Relaxed crystal structures

Sr2LuOsO6 (P21/c), relaxed in r2SCAN:
{"group": "P2_1/n", "cell": {"a": 5.745, "b": 5.763, "c": 8.125, "beta": 90.22}, "sites": [["Lu", "2a", 0, 0, 0], ["Os", "2d", 0, 0, 0.5], ["Sr", "4e", 0.4944, 0.0284, 0.7507], ["O", "4e", 0.7308, 0.2051, 0.4663], ["O", "4e", 0.7969, 0.7294, 0.4654], ["O", "4e", 0.0649, 0.0132, 0.2631]]}

Sr2InOsO6 (P21/c), relaxed in HSE06:
{"group": "P2_1/n", "cell": {"a": 5.685, "b": 5.709, "c": 8.04, "beta": 90.18}, "sites": [["In", "2a", 0, 0, 0], ["Os", "2d", 0, 0, 0.5], ["Sr", "4e", 0.4935, 0.0313, 0.7502], ["O", "4e", 0.7284, 0.2051, 0.4643], ["O", "4e", 0.797, 0.7277, 0.4624], ["O", "4e", 0.0695, 0.0152, 0.262]]}

Sr2LuOsO6 (P21/c), relaxed in HSE06:
{"group": "P2_1/n", "cell": {"a": 5.737, "b": 5.765, "c": 8.123, "beta": 90.23}, "sites": [["Lu", "2a", 0, 0, 0], ["Os", "2d", 0, 0, 0.5], ["Sr", "4e", 0.4938, 0.0295, 0.7507], ["O", "4e", 0.7313, 0.2034, 0.4656], ["O", "4e", 0.7987, 0.7301, 0.4644], ["O", "4e", 0.0663, 0.0148, 0.2643]]}

Sr2NiWO6 (P21/c), relaxed in r2SCAN:
{"group": "P2_1/n", "cell": {"a": 5.59, "b": 5.558, "c": 7.857, "beta": 90.03}, "sites": [["Ni", "2a", 0, 0, 0], ["W", "2d", 0, 0, 0.5], ["Sr", "4e", 0.4983, 0.0084, 0.7494], ["O", "4e", 0.746, 0.2296, 0.4767], ["O", "4e", 0.7719, 0.7444, 0.4767], ["O", "4e", 0.0451, 0.0026, 0.2582]]}

Mn2FeAsO6 (P21/c), relaxed in r2SCAN:
{"group": "P2_1/n", "cell": {"a": 5.09, "b": 5.245, "c": 7.407, "beta": 89.78}, "sites": [["Fe", "2a", 0, 0, 0], ["As", "2d", 0, 0, 0.5], ["Mn", "4e", 0.4849, 0.0514, 0.7448], ["O", "4e", 0.7048, 0.186, 0.4438], ["O", "4e", 0.8238, 0.7093, 0.4328], ["O", "4e", 0.1176, 0.0516, 0.265]]}

Mn2FeSbO6 (P21/c), relaxed in r2SCAN:
{"group": "P2_1/c", "cell": {"a": 5.229, "b": 5.365, "c": 9.231, "beta": 123.99}, "sites": [["Mn", "4e", 0.2321, 0.0471, 0.7437], ["Fe", "2a", 0, 0, 0], ["Sb", "2d", 0.5, 0, 0.5], ["O", "4e", 0.1256, 0.1876, 0.4401], ["O", "4e", 0.2471, 0.6922, 0.4283], ["O", "4e", 0.3804, 0.0635, 0.2556]]}
